Relaxed structures: V3Al

In V3Al, one V atom in 24 (9-fold site) was replaced by Ti, Cr or Fe. All runs used one cell of 32 atoms, in which the atoms and the lattice relaxed.

Ti substituting for V (9-fold site) in V3Al (P4/mmm), 1 in 24, relaxed in r2SCAN:
{"group": "I4mm", "cell": {"a": 8.692, "c": 11.741}, "sites": [["Al", "8d", 0, 0.2521, 0.75], ["Al", "8d", 0, 0.2569, 0.2519], ["Ti", "2a", 0, 0, 0.1191], ["V", "2a", 0, 0, 0.385], ["V", "2a", 0, 0, 0.6139], ["V", "2a", 0, 0, 0.8832], ["V", "4b", 0, 0.5, 0.1115], ["V", "4b", 0, 0.5, 0.3888], ["V", "8c", 0.2496, 0.2496, 0.3874], ["V", "8c", 0.2499, 0.2499, 0.1123], ["V", "8d", 0, 0.2495, 0.5], ["V", "8d", 0, 0.2512, 0.9981]]}

Ti substituting for V (9-fold site) in V3Al (P4/mmm), 1 in 24, relaxed in PBEsol:
{"group": "I4mm", "cell": {"a": 8.627, "c": 11.708}, "sites": [["Al", "8d", 0, 0.2516, 0.7499], ["Al", "8d", 0, 0.2564, 0.2518], ["Ti", "2a", 0, 0, 0.1184], ["V", "2a", 0, 0, 0.3854], ["V", "2a", 0, 0, 0.6129], ["V", "2a", 0, 0, 0.8844], ["V", "4b", 0, 0.5, 0.1113], ["V", "4b", 0, 0.5, 0.3889], ["V", "8c", 0.2497, 0.2497, 0.3878], ["V", "8c", 0.25, 0.25, 0.1118], ["V", "8d", 0, 0.2495, 0.5], ["V", "8d", 0, 0.2512, 0.9983]]}

Ti substituting for V (9-fold site) in V3Al (P4/mmm), 1 in 24, relaxed in r2SCAN+rVV10:
{"group": "I4mm", "cell": {"a": 8.673, "c": 11.716}, "sites": [["Al", "8d", 0, 0.2521, 0.75], ["Al", "8d", 0, 0.2569, 0.2519], ["Ti", "2a", 0, 0, 0.1192], ["V", "2a", 0, 0, 0.3849], ["V", "2a", 0, 0, 0.614], ["V", "2a", 0, 0, 0.8832], ["V", "4b", 0, 0.5, 0.1116], ["V", "4b", 0, 0.5, 0.3886], ["V", "8c", 0.2496, 0.2496, 0.3872], ["V", "8c", 0.2499, 0.2499, 0.1124], ["V", "8d", 0, 0.2495, 0.5], ["V", "8d", 0, 0.2512, 0.9981]]}

Ti substituting for V (9-fold site) in V3Al (P4/mmm), 1 in 24, relaxed in HSE06:
{"group": "I4mm", "cell": {"a": 8.667, "c": 11.669}, "sites": [["Al", "8d", 0, 0.252, 0.7499], ["Al", "8d", 0, 0.2571, 0.2521], ["Ti", "2a", 0, 0, 0.1189], ["V", "2a", 0, 0, 0.387], ["V", "2a", 0, 0, 0.6123], ["V", "2a", 0, 0, 0.884], ["V", "4b", 0, 0.5, 0.1101], ["V", "4b", 0, 0.5, 0.39], ["V", "8c", 0.2494, 0.2494, 0.3895], ["V", "8c", 0.2497, 0.2497, 0.1102], ["V", "8d", 0, 0.2499, 0.5001], ["V", "8d", 0, 0.2507, 0.9977]]}

Cr substituting for V (9-fold site) in V3Al (P4/mmm), 1 in 24, relaxed in r2SCAN:
{"group": "I4mm", "cell": {"a": 8.665, "c": 11.661}, "sites": [["Al", "8d", 0, 0.2447, 0.2483], ["Al", "8d", 0, 0.2484, 0.7505], ["Cr", "2a", 0, 0, 0.1084], ["V", "2a", 0, 0, 0.3892], ["V", "2a", 0, 0, 0.6128], ["V", "2a", 0, 0, 0.8897], ["V", "4b", 0, 0.5, 0.1144], ["V", "4b", 0, 0.5, 0.3854], ["V", "8c", 0.2494, 0.2494, 0.6136], ["V", "8c", 0.2499, 0.2499, 0.3867], ["V", "8d", 0, 0.2497, 0.001], ["V", "8d", 0, 0.2505, 0.5]]}

Cr substituting for V (9-fold site) in V3Al (P4/mmm), 1 in 24, relaxed in PBEsol:
{"group": "I4mm", "cell": {"a": 8.596, "c": 11.65}, "sites": [["Al", "8d", 0, 0.2452, 0.2485], ["Al", "8d", 0, 0.2489, 0.7503], ["Cr", "2a", 0, 0, 0.1087], ["V", "2a", 0, 0, 0.3895], ["V", "2a", 0, 0, 0.6127], ["V", "2a", 0, 0, 0.8894], ["V", "4b", 0, 0.5, 0.1135], ["V", "4b", 0, 0.5, 0.3861], ["V", "8c", 0.2497, 0.2497, 0.613], ["V", "8c", 0.25, 0.25, 0.8874], ["V", "8d", 0, 0.2497, 0.0009], ["V", "8d", 0, 0.2504, 0.5]]}

Cr substituting for V (9-fold site) in V3Al (P4/mmm), 1 in 24, relaxed in r2SCAN+rVV10:
{"group": "I4mm", "cell": {"a": 8.646, "c": 11.636}, "sites": [["Al", "8d", 0, 0.2447, 0.2483], ["Al", "8d", 0, 0.2484, 0.7505], ["Cr", "2a", 0, 0, 0.1086], ["V", "2a", 0, 0, 0.3891], ["V", "2a", 0, 0, 0.6129], ["V", "2a", 0, 0, 0.8896], ["V", "4b", 0, 0.5, 0.1145], ["V", "4b", 0, 0.5, 0.3852], ["V", "8c", 0.2494, 0.2494, 0.6138], ["V", "8c", 0.2499, 0.2499, 0.3866], ["V", "8d", 0, 0.2497, 0.001], ["V", "8d", 0, 0.2505, 0.5]]}

Cr substituting for V (9-fold site) in V3Al (P4/mmm), 1 in 24, relaxed in HSE06:
{"group": "I4mm", "cell": {"a": 8.649, "c": 11.567}, "sites": [["Al", "8d", 0, 0.2443, 0.2478], ["Al", "8d", 0, 0.2477, 0.751], ["Cr", "2a", 0, 0, 0.1041], ["V", "2a", 0, 0, 0.3911], ["V", "2a", 0, 0, 0.6105], ["V", "2a", 0, 0, 0.8943], ["V", "4b", 0, 0.5, 0.113], ["V", "4b", 0, 0.5, 0.3871], ["V", "8c", 0.2489, 0.2489, 0.6126], ["V", "8c", 0.2497, 0.2497, 0.3878], ["V", "8d", 0, 0.2506, 0.4999], ["V", "8d", 0, 0.2508, 0.0008]]}

Fe substituting for V (9-fold site) in V3Al (P4/mmm), 1 in 24, spin-polarized, relaxed in r2SCAN (doubtful):
{"group": "I4mm", "cell": {"a": 8.669, "c": 11.982}, "sites": [["Al", "8d", 0, 0.2458, 0.248], ["Al", "8d", 0, 0.2499, 0.7503], ["Fe", "2a", 0, 0, 0.1143], ["V", "2a", 0, 0, 0.3859], ["V", "2a", 0, 0, 0.6145], ["V", "2a", 0, 0, 0.8841], ["V", "4b", 0, 0.5, 0.1151], ["V", "4b", 0, 0.5, 0.3843], ["V", "8c", 0.2496, 0.2496, 0.6156], ["V", "8c", 0.2499, 0.2499, 0.3854], ["V", "8d", 0, 0.2475, 0.0014], ["V", "8d", 0, 0.251, 0.5]]}

Fe substituting for V (9-fold site) in V3Al (P4/mmm), 1 in 24, spin-polarized, relaxed in PBEsol:
{"group": "I4mm", "cell": {"a": 8.58, "c": 11.636}, "sites": [["Al", "8d", 0, 0.2414, 0.2476], ["Al", "8d", 0, 0.2498, 0.75], ["Fe", "2a", 0, 0, 0.1131], ["V", "2a", 0, 0, 0.3921], ["V", "2a", 0, 0, 0.6152], ["V", "2a", 0, 0, 0.8854], ["V", "4b", 0, 0.5, 0.1132], ["V", "4b", 0, 0.5, 0.3845], ["V", "8c", 0.2493, 0.2493, 0.8883], ["V", "8c", 0.2497, 0.2497, 0.1131], ["V", "8d", 0, 0.2494, 0.0007], ["V", "8d", 0, 0.2511, 0.5]]}

Fe substituting for V (9-fold site) in V3Al (P4/mmm), 1 in 24, spin-polarized, relaxed in r2SCAN+rVV10 (doubtful):
{"group": "I4mm", "cell": {"a": 8.647, "c": 11.944}, "sites": [["Al", "8d", 0, 0.2457, 0.248], ["Al", "8d", 0, 0.2499, 0.7502], ["Fe", "2a", 0, 0, 0.1144], ["V", "2a", 0, 0, 0.386], ["V", "2a", 0, 0, 0.6146], ["V", "2a", 0, 0, 0.8841], ["V", "4b", 0, 0.5, 0.1152], ["V", "4b", 0, 0.5, 0.3842], ["V", "8c", 0.2497, 0.2497, 0.6156], ["V", "8c", 0.25, 0.25, 0.3853], ["V", "8d", 0, 0.2476, 0.0014], ["V", "8d", 0, 0.251, 0.5]]}
